Relaxed structures: P-3m1 Sc2C(0001) on P3121 Te(10-10)

8 cells of Sc2C(0001) on 3 of Te(10-10), with [1-100] along [0001]; the film is strained by +3.4% and +0.8% in the plane and +0.1% along its normal. The learned potential PET-MAD placed the film on the substrate, for up to three pairs of terminations. DFT then relaxed up to 6 Å on each side of the interface, with the rest of the substrate held and the rest of the film rigid, and the same atoms of each slab alone.

The interface (24 C, 48 Sc and 54 Te atoms), relaxed in r2SCAN+rVV10:
126
Lattice="0 5.9503 0 -13.3997 0 0 0 0 50.4" pbc="T T F"
Te -10.651 5.838 6.528
Te -6.184 5.838 6.528
Te -1.718 5.838 6.528
Te -12.331 1.902 7.441
Te -7.864 1.902 7.441
Te -3.398 1.902 7.441
Te -10.583 3.876 8.553
Te -6.116 3.876 8.553
Te -1.65 3.876 8.553
Te -12.827 5.936 10.449
Te -8.36 5.936 10.449
Te -3.894 5.936 10.449
Te -10.118 1.983 11.462
Te -5.651 1.983 11.462
Te -1.185 1.983 11.462
Te -12.807 3.967 12.488
Te -8.341 3.967 12.488
Te -3.874 3.967 12.488
Te -10.574 0 14.304
Te -6.107 0 14.304
Te -1.641 0 14.304
Te -12.351 1.983 15.33
Te -7.885 1.983 15.33
Te -3.418 1.983 15.33
Te -10.574 3.967 16.356
Te -6.107 3.967 16.356
Te -1.641 3.967 16.356
Te -12.807 0 18.172
Te -8.341 0 18.172
Te -3.874 0 18.172
Te -10.118 1.983 19.198
Te -5.651 1.983 19.198
Te -1.185 1.983 19.198
Te -12.807 3.967 20.225
Te -8.341 3.967 20.225
Te -3.874 3.967 20.225
Te -10.574 0 22.04
Te -6.107 0 22.04
Te -1.641 0 22.04
Te -12.351 1.983 23.067
Te -7.885 1.983 23.067
Te -3.418 1.983 23.067
Te -10.097 4.535 24.32
Te -1.234 4.45 24.273
Te -5.635 4.568 24.343
Te -13.164 0.753 25.331
Te -8.68 0.857 25.401
Te -4.191 0.881 25.421
Te -12.352 2.492 28.302
Te -0.943 5.792 28.344
Te -10.463 5.875 28.334
Te -2.783 3.421 28.369
Te -8.546 3.488 28.404
Te -5.685 0.976 28.577
Sc -0.73 2.035 30.548
Sc -12.386 4.993 30.52
Sc -10.637 2.042 30.567
Sc -7.343 2.088 30.725
Sc -4.04 2.077 30.721
Sc -9.009 5.036 30.726
Sc -2.385 5.018 30.716
Sc -5.7 5.055 30.75
C -12.392 1.027 31.78
C -10.714 4.022 31.823
C -0.671 4.011 31.813
C -9.015 1.075 31.872
C -2.364 1.063 31.855
C -7.342 4.058 31.945
C -4.045 4.052 31.924
C -5.691 1.078 32.039
Sc -10.75 0.065 33.03
Sc -0.637 0.059 33.019
Sc -12.393 3.011 32.985
Sc -4.006 0.088 33.147
Sc -9.071 3.048 33.103
Sc -2.309 3.038 33.09
Sc -7.376 0.093 33.154
Sc -5.69 3.059 33.164
Sc -12.39 1.111 36.076
Sc -9.04 1.111 36.076
Sc -5.69 1.111 36.076
Sc -2.34 1.111 36.076
Sc -10.715 4.086 36.076
Sc -7.365 4.086 36.076
Sc -4.015 4.086 36.076
Sc -0.665 4.086 36.076
C -10.715 0.12 37.295
C -7.365 0.12 37.295
C -4.015 0.12 37.295
C -0.665 0.12 37.295
C -12.39 3.096 37.295
C -9.04 3.096 37.295
C -5.69 3.096 37.295
C -2.34 3.096 37.295
Sc -10.715 2.107 38.516
Sc -7.365 2.107 38.516
Sc -4.015 2.107 38.516
Sc -0.665 2.107 38.516
Sc -12.39 5.082 38.516
Sc -9.04 5.082 38.516
Sc -5.69 5.082 38.516
Sc -2.34 5.082 38.516
Sc -12.377 1.093 41.521
Sc -9.027 1.093 41.521
Sc -5.677 1.093 41.521
Sc -2.327 1.093 41.521
Sc -10.702 4.068 41.521
Sc -7.352 4.068 41.521
Sc -4.002 4.068 41.521
Sc -0.652 4.068 41.521
C -10.704 0.106 42.781
C -7.354 0.106 42.781
C -4.004 0.106 42.781
C -0.654 0.106 42.781
C -12.379 3.081 42.781
C -9.029 3.081 42.781
C -5.679 3.081 42.781
C -2.329 3.081 42.781
Sc -10.703 2.089 43.91
Sc -7.353 2.089 43.91
Sc -4.003 2.089 43.91
Sc -0.653 2.089 43.91
Sc -12.378 5.064 43.91
Sc -9.028 5.064 43.91
Sc -5.678 5.064 43.91
Sc -2.328 5.064 43.91

The strained slab of P-3m1 Sc2C(0001) alone (24 C and 48 Sc atoms), relaxed in r2SCAN+rVV10:
72
Lattice="0 5.9503 0 -13.3997 0 0 0 0 26.88" pbc="T T F"
Sc -10.727 2.044 6.865
Sc -7.377 2.044 6.865
Sc -4.027 2.044 6.865
Sc -0.677 2.044 6.865
Sc -12.402 5.02 6.865
Sc -9.052 5.02 6.865
Sc -5.702 5.02 6.865
Sc -2.352 5.02 6.865
C -12.402 1.048 7.916
C -9.052 1.048 7.916
C -5.702 1.048 7.916
C -2.352 1.048 7.916
C -10.727 4.023 7.916
C -7.377 4.023 7.916
C -4.027 4.023 7.916
C -0.677 4.023 7.916
Sc -10.727 0.062 9.249
Sc -7.377 0.062 9.249
Sc -4.027 0.062 9.249
Sc -0.677 0.062 9.249
Sc -12.402 3.038 9.249
Sc -9.052 3.038 9.249
Sc -5.702 3.038 9.249
Sc -2.352 3.038 9.249
Sc -12.406 1.095 12.203
Sc -9.056 1.095 12.203
Sc -5.706 1.095 12.203
Sc -2.356 1.095 12.203
Sc -10.731 4.07 12.203
Sc -7.381 4.07 12.203
Sc -4.031 4.07 12.203
Sc -0.681 4.07 12.203
C -10.731 0.105 13.422
C -7.381 0.105 13.422
C -4.031 0.105 13.422
C -0.681 0.105 13.422
C -12.406 3.08 13.422
C -9.056 3.08 13.422
C -5.706 3.08 13.422
C -2.356 3.08 13.422
Sc -10.731 2.091 14.644
Sc -7.381 2.091 14.644
Sc -4.031 2.091 14.644
Sc -0.681 2.091 14.644
Sc -12.406 5.066 14.644
Sc -9.056 5.066 14.644
Sc -5.706 5.066 14.644
Sc -2.356 5.066 14.644
Sc -12.393 1.077 17.648
Sc -9.043 1.077 17.648
Sc -5.693 1.077 17.648
Sc -2.343 1.077 17.648
Sc -10.718 4.052 17.648
Sc -7.368 4.052 17.648
Sc -4.018 4.052 17.648
Sc -0.668 4.052 17.648
C -10.72 0.09 18.908
C -7.37 0.09 18.908
C -4.02 0.09 18.908
C -0.67 0.09 18.908
C -12.395 3.065 18.908
C -9.045 3.065 18.908
C -5.695 3.065 18.908
C -2.345 3.065 18.908
Sc -10.719 2.073 20.037
Sc -7.369 2.073 20.037
Sc -4.019 2.073 20.037
Sc -0.669 2.073 20.037
Sc -12.394 5.048 20.037
Sc -9.044 5.048 20.037
Sc -5.694 5.048 20.037
Sc -2.344 5.048 20.037
